Relaxed structures: P21/c Co2Al9(101) on Fm-3m Cu(110)

2 cells of Co2Al9(101) on 15 of Cu(110), with [10-1] along [001]; the film is strained by +1.5% and −1.5% in the plane and +0.1% along its normal. The learned potential PET-MAD placed the film on the substrate, for up to three pairs of terminations. DFT then relaxed up to 6 Å on each side of the interface, with the rest of the substrate held and the rest of the film rigid, and the same atoms of each slab alone.

The interface (90 Al, 20 Co and 150 Cu atoms), relaxed in r2SCAN+rVV10:
260
Lattice="0 10.7081 0 -12.6197 0 0 0 0 38.4" pbc="T T F"
Cu -11.354 1.783 7.338
Cu -8.83 1.783 7.338
Cu -6.306 1.783 7.338
Cu -3.782 1.783 7.338
Cu -1.258 1.783 7.338
Cu -11.354 5.352 7.338
Cu -8.83 5.352 7.338
Cu -6.306 5.352 7.338
Cu -3.782 5.352 7.338
Cu -1.258 5.352 7.338
Cu -11.354 8.921 7.338
Cu -8.83 8.921 7.338
Cu -6.306 8.921 7.338
Cu -3.782 8.921 7.338
Cu -1.258 8.921 7.338
Cu -12.616 3.568 8.473
Cu -10.092 3.568 8.473
Cu -7.568 3.568 8.473
Cu -5.044 3.568 8.473
Cu -2.52 3.568 8.473
Cu -12.616 7.137 8.473
Cu -10.092 7.137 8.473
Cu -7.568 7.137 8.473
Cu -5.044 7.137 8.473
Cu -2.52 7.137 8.473
Cu -12.616 10.706 8.473
Cu -10.092 10.706 8.473
Cu -7.568 10.706 8.473
Cu -5.044 10.706 8.473
Cu -2.52 10.706 8.473
Cu -11.353 1.785 9.771
Cu -8.829 1.785 9.771
Cu -6.305 1.785 9.771
Cu -3.781 1.785 9.771
Cu -1.257 1.785 9.771
Cu -11.353 5.354 9.771
Cu -8.829 5.354 9.771
Cu -6.305 5.354 9.771
Cu -3.781 5.354 9.771
Cu -1.257 5.354 9.771
Cu -11.353 8.924 9.771
Cu -8.829 8.924 9.771
Cu -6.305 8.924 9.771
Cu -3.781 8.924 9.771
Cu -1.257 8.924 9.771
Cu -12.618 0 11.006
Cu -10.094 0 11.006
Cu -7.57 0 11.006
Cu -5.046 0 11.006
Cu -2.523 0 11.006
Cu -12.618 3.569 11.006
Cu -10.094 3.569 11.006
Cu -7.57 3.569 11.006
Cu -5.046 3.569 11.006
Cu -2.523 3.569 11.006
Cu -12.618 7.139 11.006
Cu -10.094 7.139 11.006
Cu -7.57 7.139 11.006
Cu -5.046 7.139 11.006
Cu -2.523 7.139 11.006
Cu -11.358 1.785 12.244
Cu -8.834 1.785 12.244
Cu -6.31 1.785 12.244
Cu -3.786 1.785 12.244
Cu -1.262 1.785 12.244
Cu -11.358 5.354 12.244
Cu -8.834 5.354 12.244
Cu -6.31 5.354 12.244
Cu -3.786 5.354 12.244
Cu -1.262 5.354 12.244
Cu -11.358 8.924 12.244
Cu -8.834 8.924 12.244
Cu -6.31 8.924 12.244
Cu -3.786 8.924 12.244
Cu -1.262 8.924 12.244
Cu -7.577 0.001 13.479
Cu -10.101 3.582 13.515
Cu -7.572 3.569 13.503
Cu -5.042 3.56 13.482
Cu -2.526 3.567 13.506
Cu -0.005 3.572 13.503
Cu -10.099 7.128 13.523
Cu -7.574 7.133 13.494
Cu -0.001 7.142 13.501
Cu -5.048 7.154 13.509
Cu -2.53 7.154 13.513
Cu -10.098 10.707 13.498
Cu -5.045 10.703 13.527
Cu -2.52 10.696 13.528
Cu -0.002 10.705 13.486
Cu -11.351 1.792 14.745
Cu -6.319 1.768 14.74
Cu -6.307 5.337 14.742
Cu -3.792 5.371 14.73
Cu -1.267 5.375 14.744
Cu -11.351 8.922 14.747
Cu -8.841 8.922 14.745
Cu -6.31 8.929 14.748
Cu -8.843 1.79 14.752
Cu -3.774 1.754 14.775
Cu -1.271 1.777 14.76
Cu -8.841 5.344 14.786
Cu -11.363 5.355 14.788
Cu -3.788 8.94 14.815
Cu -1.275 8.909 14.783
Cu -5.056 3.524 15.936
Cu -0.024 10.701 15.932
Cu -10.1 0.015 16.005
Cu -7.566 0 15.952
Cu -7.606 3.548 16.018
Cu -12.604 3.57 15.99
Cu -2.529 3.599 15.987
Cu -7.59 7.12 15.959
Cu -5.064 7.144 16.005
Cu -12.608 7.166 16.003
Cu -5.025 0.01 16.097
Cu -10.089 3.567 16.057
Cu -10.094 7.135 16.062
Cu -2.548 7.147 16.058
Cu -2.511 10.678 16.107
Cu -11.38 1.773 17.23
Cu -6.322 1.787 17.239
Cu -6.362 5.291 17.228
Cu -3.834 5.29 17.193
Cu -1.188 5.359 17.21
Cu -6.294 8.949 17.233
Cu -8.856 8.953 17.233
Cu -8.83 1.704 17.282
Cu -3.701 1.788 17.305
Cu -1.297 1.907 17.261
Cu -11.302 5.352 17.339
Cu -11.358 9.008 17.253
Cu -8.864 5.322 17.413
Cu -1.319 8.892 17.393
Cu -3.86 8.902 17.452
Cu -0.15 0.168 18.298
Cu -4.995 3.492 18.377
Cu -7.567 7.195 18.367
Cu -12.471 7.258 18.447
Cu -7.586 10.653 18.424
Cu -2.638 6.909 18.52
Cu -5.105 7.015 18.475
Cu -10.065 3.307 18.604
Cu -7.576 3.505 18.557
Cu -12.533 3.595 18.567
Cu -2.403 3.703 18.585
Cu -10.03 7.25 18.613
Cu -10.14 10.643 18.64
Cu -2.633 10.634 18.672
Cu -5.064 0.371 18.757
Al -0.84 5.581 19.695
Co -5.945 8.997 19.68
Al -6.699 5.558 19.808
Co -12.046 9.29 19.759
Al -11.648 1.736 19.94
Al -10.777 5.106 19.907
Al -4.018 5.066 19.866
Al -8.875 1.662 19.978
Al -1.601 8.363 20.034
Al -8.37 8.698 19.972
Al -3.258 1.937 20.142
Al -5.966 2.749 20.327
Al -1.121 0.207 20.54
Al -6.834 0.232 20.627
Al -11.099 7.458 20.843
Al -4.008 9.997 20.822
Co -8.902 6.4 20.923
Al -4.69 7.357 20.889
Al -8.473 4.042 21.074
Co -2.555 6.387 21.145
Al -10.317 10.159 21.075
Al -1.983 4.074 21.386
Co -1.126 2.033 21.989
Co -7.439 2.056 22.003
Al -6.31 8.988 22.123
Al -12.588 9.153 22.133
Al -6.989 6.312 22.449
Al -0.548 6.334 22.409
Al -5.16 1.151 22.483
Al -11.634 1.115 22.579
Al -8.937 8.183 22.63
Al -12.123 3.739 22.699
Al -2.583 8.22 22.665
Al -5.873 3.761 22.805
Al -9.996 5.46 22.897
Al -8.404 0.095 23.027
Al -3.685 5.435 23.013
Al -2.14 0.128 23.084
Al -9.391 2.741 23.294
Al -3.087 2.724 23.338
Co -4.283 9.818 23.426
Co -10.6 9.837 23.475
Al -11.319 7.638 23.9
Al -5.005 7.633 23.905
Al -6.999 1.932 24.427
Al -0.689 1.982 24.441
Co -12.069 5.491 24.39
Co -5.778 5.497 24.393
Al -7.985 4.545 24.731
Al -1.645 4.547 24.739
Al -6.347 9.858 24.751
Al -0.042 9.855 24.775
Al -10.602 0.92 25.064
Al -4.292 0.92 25.064
Al -7.448 7.148 25.132
Al -1.138 7.148 25.132
Al -9.484 8.906 25.415
Al -3.174 8.906 25.415
Al -11.096 3.554 25.472
Al -4.786 3.554 25.472
Co -8.909 2.576 25.777
Co -2.599 2.576 25.777
Al -10.135 6.147 25.752
Al -3.825 6.147 25.752
Al -8.16 0.423 26.239
Al -1.85 0.423 26.239
Al -12.53 5.338 26.823
Al -6.22 5.338 26.823
Co -7.447 8.961 26.753
Co -1.137 8.961 26.753
Al -11.576 7.978 27.105
Al -5.266 7.978 27.105
Al -6.793 2.623 27.155
Al -0.483 2.623 27.155
Al -8.905 4.337 27.413
Al -2.596 4.337 27.413
Al -12.072 10.622 27.466
Al -5.762 10.622 27.466
Al -10.098 1.736 27.639
Al -3.788 1.736 27.639
Al -8.46 7.022 27.759
Al -2.15 7.022 27.759
Al -9.393 9.719 28.098
Al -3.083 9.719 28.098
Co -10.615 6.009 28.25
Co -4.306 6.009 28.25
Al -11.29 3.9 28.91
Al -4.98 3.9 28.91
Co -11.986 1.739 29.147
Co -5.676 1.739 29.147
Al -7.048 8.809 29.215
Al -0.738 8.809 29.215
Al -6.467 6.12 29.481
Al -0.158 6.12 29.481
Al -7.65 0.641 29.692
Al -1.34 0.641 29.692
Al -10.593 7.888 29.743
Al -4.283 7.888 29.743
Al -7.489 3.283 29.762
Al -1.179 3.283 29.762
Al -9.132 5.335 30.006
Al -2.822 5.335 30.006
Al -11.292 10.402 30.138
Al -4.983 10.402 30.138
Al -9.86 1.866 30.336
Al -3.55 1.866 30.336
Co -9.069 9.626 30.415
Co -2.759 9.626 30.415
Al -8.268 7.558 31.176
Al -1.958 7.558 31.176

The strained slab of P21/c Co2Al9(101) alone (90 Al and 20 Co atoms), relaxed in r2SCAN+rVV10:
110
Lattice="0 10.7081 0 -12.6197 0 0 0 0 25.6" pbc="T T F"
Co -12.422 8.95 7.089
Co -6.112 8.95 7.089
Al -6.793 6.522 7.165
Al -0.484 6.522 7.165
Al -8.384 8.55 7.366
Al -2.074 8.55 7.366
Al -7.158 0.265 7.62
Al -0.848 0.265 7.62
Al -12.05 2.633 7.559
Al -5.74 2.633 7.56
Al -10.702 4.86 7.749
Al -4.392 4.86 7.749
Al -10.831 7.48 7.945
Al -4.521 7.48 7.946
Al -10.543 10.143 7.999
Al -4.234 10.143 7.999
Al -9.541 1.911 8.137
Al -3.231 1.911 8.137
Al -8.066 4.217 8.448
Al -1.756 4.218 8.449
Co -8.876 6.347 8.386
Co -2.566 6.347 8.386
Co -7.434 2.096 9.193
Co -1.124 2.096 9.193
Al -0.009 9.05 9.394
Al -6.319 9.05 9.394
Al -11.621 1.065 9.831
Al -5.312 1.065 9.831
Al -6.98 6.315 9.882
Al -0.67 6.315 9.882
Al -8.947 8.169 10.025
Al -2.637 8.169 10.025
Al -12.074 3.761 10.075
Al -5.764 3.761 10.075
Al -8.453 0.091 10.206
Al -2.143 0.091 10.206
Al -9.906 5.451 10.379
Al -3.596 5.451 10.379
Al -9.358 2.782 10.674
Al -3.048 2.782 10.674
Co -10.621 9.811 10.722
Co -4.311 9.811 10.722
Al -11.331 7.644 11.238
Al -5.021 7.644 11.238
Al -7.007 1.933 11.726
Al -0.697 1.933 11.726
Co -12.066 5.495 11.741
Co -5.756 5.495 11.741
Al -6.378 9.877 12.036
Al -0.068 9.877 12.036
Al -7.937 4.535 12.097
Al -1.627 4.535 12.097
Al -10.606 0.914 12.376
Al -4.296 0.914 12.376
Al -7.452 7.142 12.444
Al -1.142 7.142 12.444
Al -9.488 8.9 12.727
Al -3.178 8.9 12.727
Al -11.1 3.548 12.784
Al -4.79 3.548 12.784
Co -8.913 2.571 13.089
Co -2.603 2.571 13.089
Al -10.139 6.142 13.063
Al -3.829 6.142 13.063
Al -8.164 0.417 13.551
Al -1.854 0.417 13.551
Al -12.534 5.332 14.135
Al -6.224 5.332 14.135
Co -7.451 8.955 14.064
Co -1.141 8.955 14.064
Al -11.58 7.973 14.416
Al -5.27 7.973 14.416
Al -6.797 2.617 14.467
Al -0.487 2.617 14.467
Al -8.909 4.332 14.724
Al -2.6 4.332 14.724
Al -12.075 10.617 14.778
Al -5.766 10.617 14.778
Al -10.102 1.73 14.951
Al -3.792 1.73 14.951
Al -8.464 7.016 15.07
Al -2.154 7.016 15.07
Al -9.397 9.713 15.41
Al -3.087 9.713 15.41
Co -10.619 6.003 15.561
Co -4.309 6.003 15.561
Al -11.294 3.894 16.222
Al -4.984 3.894 16.222
Co -11.99 1.733 16.459
Co -5.68 1.733 16.459
Al -7.052 8.803 16.527
Al -0.742 8.803 16.527
Al -6.471 6.115 16.793
Al -0.162 6.115 16.793
Al -7.654 0.635 17.004
Al -1.344 0.635 17.004
Al -7.493 3.277 17.073
Al -1.183 3.277 17.073
Al -10.597 7.882 17.055
Al -4.287 7.882 17.055
Al -9.136 5.329 17.318
Al -2.826 5.329 17.318
Al -11.296 10.396 17.45
Al -4.987 10.396 17.45
Al -9.864 1.861 17.648
Al -3.554 1.861 17.648
Co -9.073 9.621 17.727
Co -2.763 9.621 17.727
Al -8.272 7.553 18.488
Al -1.962 7.553 18.488

The interface (90 Al, 20 Co and 150 Cu atoms), relaxed in r2SCAN+rVV10:
260
Lattice="0 10.7081 0 -12.6197 0 0 0 0 38.4" pbc="T T F"
Cu -11.354 1.783 7.547
Cu -8.83 1.783 7.547
Cu -6.306 1.783 7.547
Cu -3.782 1.783 7.547
Cu -1.258 1.783 7.547
Cu -11.354 5.352 7.547
Cu -8.83 5.352 7.547
Cu -6.306 5.352 7.547
Cu -3.782 5.352 7.547
Cu -1.258 5.352 7.547
Cu -11.354 8.921 7.547
Cu -8.83 8.921 7.547
Cu -6.306 8.921 7.547
Cu -3.782 8.921 7.547
Cu -1.258 8.921 7.547
Cu -12.616 3.568 8.683
Cu -10.092 3.568 8.683
Cu -7.568 3.568 8.683
Cu -5.044 3.568 8.683
Cu -2.52 3.568 8.683
Cu -12.616 7.137 8.683
Cu -10.092 7.137 8.683
Cu -7.568 7.137 8.683
Cu -5.044 7.137 8.683
Cu -2.52 7.137 8.683
Cu -12.616 10.706 8.683
Cu -10.092 10.706 8.683
Cu -7.568 10.706 8.683
Cu -5.044 10.706 8.683
Cu -2.52 10.706 8.683
Cu -11.353 1.785 9.98
Cu -8.829 1.785 9.98
Cu -6.305 1.785 9.98
Cu -3.781 1.785 9.98
Cu -1.257 1.785 9.98
Cu -11.353 5.354 9.98
Cu -8.829 5.354 9.98
Cu -6.305 5.354 9.98
Cu -3.781 5.354 9.98
Cu -1.257 5.354 9.98
Cu -11.353 8.924 9.98
Cu -8.829 8.924 9.98
Cu -6.305 8.924 9.98
Cu -3.781 8.924 9.98
Cu -1.257 8.924 9.98
Cu -12.618 0 11.215
Cu -10.094 0 11.215
Cu -7.57 0 11.215
Cu -5.046 0 11.215
Cu -2.523 0 11.215
Cu -12.618 3.569 11.215
Cu -10.094 3.569 11.215
Cu -7.57 3.569 11.215
Cu -5.046 3.569 11.215
Cu -2.523 3.569 11.215
Cu -12.618 7.139 11.215
Cu -10.094 7.139 11.215
Cu -7.57 7.139 11.215
Cu -5.046 7.139 11.215
Cu -2.523 7.139 11.215
Cu -11.358 1.785 12.453
Cu -8.834 1.785 12.453
Cu -6.31 1.785 12.453
Cu -3.786 1.785 12.453
Cu -1.262 1.785 12.453
Cu -11.358 5.354 12.453
Cu -8.834 5.354 12.453
Cu -6.31 5.354 12.453
Cu -3.786 5.354 12.453
Cu -1.262 5.354 12.453
Cu -11.358 8.924 12.453
Cu -8.834 8.924 12.453
Cu -6.31 8.924 12.453
Cu -3.786 8.924 12.453
Cu -1.262 8.924 12.453
Cu -2.512 0.005 13.681
Cu -12.604 3.575 13.741
Cu -10.104 3.573 13.75
Cu -7.588 3.582 13.665
Cu -5.054 3.584 13.691
Cu -2.51 3.591 13.729
Cu -5.043 7.132 13.683
Cu -0.012 7.133 13.724
Cu -10.112 7.158 13.709
Cu -7.577 7.157 13.713
Cu -12.616 10.705 13.743
Cu -7.578 10.671 13.715
Cu -5.044 10.698 13.702
Cu -2.518 7.107 13.756
Cu -10.116 10.689 13.759
Cu -8.845 1.747 14.908
Cu -6.332 1.763 14.899
Cu -3.782 1.812 14.889
Cu -8.864 5.417 14.947
Cu -6.322 5.372 14.928
Cu -3.772 8.905 14.918
Cu -1.234 1.811 14.961
Cu -3.778 5.328 15.011
Cu -11.369 5.389 14.993
Cu -11.377 8.906 15.006
Cu -8.853 8.897 15
Cu -6.309 8.91 14.99
Cu -1.288 8.9 14.982
Cu -11.336 1.764 15.08
Cu -1.26 5.343 15.051
Cu -2.522 0.039 16.108
Cu -7.636 3.624 16.065
Cu -5.046 7.123 16.122
Cu -5.083 3.571 16.156
Cu -0.084 7.159 16.249
Cu -7.597 10.606 16.249
Cu -5.089 10.7 16.18
Cu -12.582 3.601 16.278
Cu -10.127 3.621 16.279
Cu -2.48 3.57 16.297
Cu -10.127 7.166 16.259
Cu -7.528 7.166 16.257
Cu -12.592 10.682 16.259
Cu -2.569 7.031 16.39
Cu -10.101 10.607 16.38
Cu -8.889 1.775 17.28
Cu -6.478 1.836 17.286
Cu -3.864 1.823 17.286
Cu -3.79 8.955 17.325
Cu -1.151 1.789 17.436
Cu -6.278 5.29 17.428
Cu -8.864 5.453 17.426
Cu -11.49 5.499 17.52
Cu -1.343 8.981 17.471
Cu -8.802 8.782 17.614
Cu -11.353 8.855 17.574
Cu -11.257 1.733 17.726
Cu -3.776 5.098 17.689
Cu -6.271 8.969 17.74
Cu -1.346 5.314 17.798
Cu -4.931 7.024 18.444
Cu -2.58 0.215 18.519
Cu -7.674 3.598 18.466
Cu -5.247 0.415 18.637
Cu -5.216 3.358 18.724
Cu -7.713 0.094 18.787
Cu 0 3.534 18.752
Cu -10.203 3.992 18.796
Cu -7.477 6.896 18.821
Cu -0.162 7.308 18.76
Cu -12.515 10.618 18.81
Cu -2.742 3.082 18.967
Cu -10.151 7 18.994
Cu -2.635 7.166 19.025
Co -10.106 10.272 19.207
Cu -9.346 1.881 19.547
Co -4.094 9.299 19.605
Al -0.978 1.692 20.036
Al -1.567 9.328 19.991
Co -12.028 5.462 20.115
Al -8.595 8.727 20.1
Al -6.838 2.062 20.21
Co -5.95 5.297 20.176
Al -11.474 8.702 20.445
Al -8.364 4.384 20.515
Al -1.54 4.412 20.546
Al -5.607 7.723 20.498
Al -3.827 0.868 20.56
Al -6.093 10.169 20.705
Al -11.147 0.847 20.915
Al -1.074 6.95 21.036
Al -4.598 3.417 21.1
Al -11.068 3.49 21.064
Al -7.687 6.665 21.316
Al -3.847 5.965 21.438
Al -8.589 0.171 21.484
Al -10.275 6.225 21.488
Al -3.353 8.621 21.633
Co -2.515 2.462 21.68
Co -8.943 2.484 21.78
Al -1.762 0.306 22.267
Co -7.378 8.835 22.371
Co -1.087 8.823 22.519
Al -6.14 5.046 22.601
Al -12.475 5.193 22.601
Al -0.359 2.451 22.824
Al -6.911 2.358 22.979
Al -5.357 7.699 23.145
Al -11.584 7.846 23.074
Al -8.877 4.338 23.212
Al -2.533 4.233 23.259
Al -11.978 10.473 23.325
Al -5.775 10.452 23.332
Al -3.708 1.516 23.536
Al -9.91 1.478 23.634
Al -2.072 6.856 23.631
Al -8.426 6.936 23.782
Al -9.303 9.513 23.816
Co -10.579 5.901 24.029
Al -3.052 9.498 24.019
Co -4.239 5.834 24.051
Al -11.271 3.7 24.424
Al -4.998 3.681 24.471
Co -5.733 1.53 24.944
Co -12.034 1.57 24.977
Al -6.949 8.737 25.017
Al -0.628 8.694 25.01
Al -7.901 0.562 25.306
Al -1.591 0.562 25.306
Al -12.603 5.92 25.364
Al -6.293 5.92 25.364
Al -10.568 7.676 25.648
Al -4.258 7.676 25.648
Al -7.414 3.197 25.716
Al -1.104 3.197 25.716
Al -9.463 4.944 25.98
Al -3.153 4.944 25.98
Al -11.056 10.296 26.014
Al -4.746 10.296 26.014
Al -10.092 2.19 26.33
Al -3.783 2.19 26.33
Co -8.877 9.32 26.369
Co -2.567 9.32 26.369
Al -8.132 7.163 26.793
Al -1.822 7.163 26.793
Co -7.407 5.012 27.328
Co -1.097 5.012 27.328
Al -12.489 1.373 27.374
Al -6.179 1.373 27.374
Al -11.555 4.018 27.66
Al -5.245 4.018 27.66
Al -6.763 9.358 27.726
Al -0.453 9.358 27.726
Al -8.87 0.376 27.995
Al -2.56 0.376 27.995
Al -12.036 6.681 28.046
Al -5.726 6.681 28.046
Al -8.43 3.085 28.339
Al -2.12 3.085 28.339
Al -9.98 8.426 28.304
Al -3.67 8.426 28.304
Al -9.341 5.695 28.648
Al -3.032 5.695 28.648
Co -10.584 2.07 28.823
Co -4.274 2.07 28.823
Al -11.274 10.654 29.384
Al -4.964 10.654 29.384
Co -11.969 8.498 29.74
Co -5.659 8.498 29.74
Al -6.983 4.825 29.823
Al -0.674 4.825 29.823
Al -6.466 2.161 29.974
Al -0.156 2.161 29.974
Al -7.756 7.398 30.082
Al -1.446 7.398 30.082
Al -10.569 3.932 30.29
Al -4.259 3.932 30.29
Al -7.434 10.057 30.37
Al -1.124 10.057 30.37
Al -9.099 1.378 30.547
Al -2.79 1.378 30.547
Al -11.128 6.49 30.646
Al -4.818 6.49 30.646
Al -9.873 8.937 30.952
Al -3.563 8.937 30.952

The strained slab of P21/c Co2Al9(101) alone (90 Al and 20 Co atoms), relaxed in r2SCAN+rVV10:
110
Lattice="0 10.7081 0 -12.6197 0 0 0 0 25.6" pbc="T T F"
Al -11.244 7.334 7.079
Al -4.933 7.355 7.089
Co -10.516 9.583 7.093
Co -4.212 9.598 7.091
Co -12.178 5.265 7.937
Co -5.852 5.288 7.94
Al -6.706 2.304 7.974
Al -0.391 2.391 7.988
Al -8.084 4.481 8.224
Al -1.824 4.507 8.216
Al -10.636 0.901 8.412
Al -4.309 0.904 8.418
Al -12.282 9.511 8.423
Al -5.987 9.538 8.415
Al -10.766 3.514 8.633
Al -7.324 6.971 8.604
Al -1.012 6.968 8.611
Al -4.502 3.507 8.705
Al -9.528 8.628 8.887
Al -3.217 8.646 8.883
Co -8.802 2.422 9.225
Co -2.496 2.432 9.232
Al -10.199 6.035 9.162
Al -3.89 6.045 9.167
Al -8.166 0.24 9.403
Al -1.835 0.253 9.399
Co -7.425 8.85 10.12
Co -1.116 8.854 10.118
Al -12.513 5.115 10.264
Al -6.206 5.135 10.273
Al -11.572 7.808 10.627
Al -5.258 7.818 10.622
Al -6.878 2.401 10.684
Al -0.583 2.396 10.701
Al -8.883 4.225 10.879
Al -2.571 4.233 10.884
Al -12.035 10.526 10.941
Al -5.727 10.529 10.94
Al -9.923 1.508 11.168
Al -3.609 1.509 11.173
Al -8.378 6.862 11.238
Al -2.066 6.865 11.239
Al -9.354 9.511 11.518
Al -3.044 9.514 11.516
Co -10.561 5.867 11.645
Co -4.25 5.873 11.648
Al -11.287 3.696 12.095
Al -4.977 3.697 12.087
Co -12.03 1.561 12.607
Co -5.72 1.562 12.607
Al -6.941 8.705 12.609
Al -0.632 8.707 12.609
Al -7.903 0.572 12.914
Al -1.593 0.572 12.914
Al -12.604 5.929 12.973
Al -6.294 5.929 12.973
Al -7.415 3.206 13.324
Al -1.105 3.206 13.324
Al -10.569 7.686 13.256
Al -4.26 7.686 13.256
Al -9.464 4.954 13.588
Al -3.154 4.954 13.588
Al -11.057 10.306 13.623
Al -4.747 10.306 13.623
Al -10.094 2.199 13.938
Al -3.784 2.199 13.938
Co -8.879 9.33 13.978
Co -2.569 9.33 13.978
Al -8.133 7.172 14.401
Al -1.823 7.172 14.401
Co -7.409 5.021 14.936
Co -1.099 5.021 14.936
Al -12.491 1.382 14.982
Al -6.181 1.382 14.982
Al -11.556 4.028 15.268
Al -5.246 4.028 15.268
Al -6.764 9.367 15.335
Al -0.454 9.367 15.335
Al -8.872 0.385 15.603
Al -2.562 0.385 15.603
Al -12.037 6.69 15.654
Al -5.727 6.69 15.654
Al -8.432 3.094 15.947
Al -2.122 3.094 15.947
Al -9.982 8.435 15.912
Al -3.672 8.435 15.912
Al -9.343 5.704 16.256
Al -3.033 5.704 16.256
Co -10.585 2.079 16.431
Co -4.275 2.079 16.431
Al -11.276 10.664 16.992
Al -4.966 10.664 16.992
Co -11.97 8.508 17.348
Co -5.661 8.508 17.348
Al -6.985 4.835 17.431
Al -0.675 4.835 17.431
Al -6.467 2.171 17.582
Al -0.157 2.171 17.582
Al -7.758 7.408 17.69
Al -1.448 7.408 17.69
Al -10.57 3.941 17.898
Al -4.26 3.941 17.898
Al -7.435 10.066 17.978
Al -1.125 10.066 17.978
Al -9.101 1.387 18.156
Al -2.791 1.387 18.156
Al -11.129 6.499 18.254
Al -4.819 6.499 18.254
Al -9.874 8.947 18.56
Al -3.564 8.947 18.56
